Crystal record: Ti10Sn7 (P-31m)

The starting structure is a guess, made by putting other elements into another crystal's structure, and relaxing or resizing it with learned potentials.

Method
r2SCAN: meta-GGA DFT (our DFT code), gave the structure
HSE06: hybrid DFT (our DFT code), at the r2SCAN geometry
PBEsol: plane-wave DFT (our DFT code), relaxed for itself

Computing times, on virtual CPUs of a shared AMD EPYC server
Method | k-points | One run
r2SCAN (our DFT code) | 5×5×6 | 1.9 min on 1 CPU
r2SCAN (VASP) | 5×5×6 | not given
PBEsol (our DFT code) | 5×5×6 | 66 s on 1 CPU
HSE06 (our DFT code) | 5×5×6 | 68 s on 12 CPUs
HISS (our DFT code) | 5×5×6 | 96 s on 12 CPUs
One run is the wall time to compute the 17-atom cell from scratch, at fixed geometry with those k-points, plus any analysis of its bands, orbitals and charges, which differs between methods.

HSE06 tends to make a metal's bands too wide and its moments too large, so a GGA is often nearer to measurement. The density of states is a broadened average over interpolated bands, and can be 20% or more from the value at the Fermi level itself.

Properties
Formation energy (eV/atom): r2SCAN gives −0.400, PBEsol gives −0.442
Volume per atom (Å³): r2SCAN gives 19.10, PBEsol gives 18.61
Bulk modulus (GPa): PBEsol gives 116
Density of states within 0.4 eV of E_F (states/eV per atom): r2SCAN gives 0.82, HSE06 gives 0.61, PBEsol gives 0.89
Shear modulus (GPa): PBEsol gives 58
Debye temperature from elasticity (K): PBEsol gives 364

It has no band gap in r2SCAN, and the states at the Fermi level are mainly Ti d. It has none in HSE06 or HISS either.

Stability
At 0 K, PBEsol finds no imaginary vibration at the zone centre.

Structure
The crystal is trigonal (P-31m). Its primitive cell in extended XYZ format, in Å:
17
Lattice="8.1964 0 0 -4.0982 7.0983 0 0 0 5.5802" pbc="T T T"
Ti 0 4.732 0
Ti 4.098 2.366 0
Ti 0 4.732 2.79
Ti 4.098 2.366 2.79
Ti 2.216 0 1.505
Ti 5.981 0 4.075
Ti -1.108 1.919 1.505
Ti -2.99 5.18 4.075
Ti 2.99 5.18 1.505
Ti 1.108 1.919 4.075
Sn 0 0 0
Sn 3.167 0 4.222
Sn 5.029 0 1.358
Sn -1.584 2.743 4.222
Sn -2.515 4.355 1.358
Sn 2.515 4.355 4.222
Sn 1.584 2.743 1.358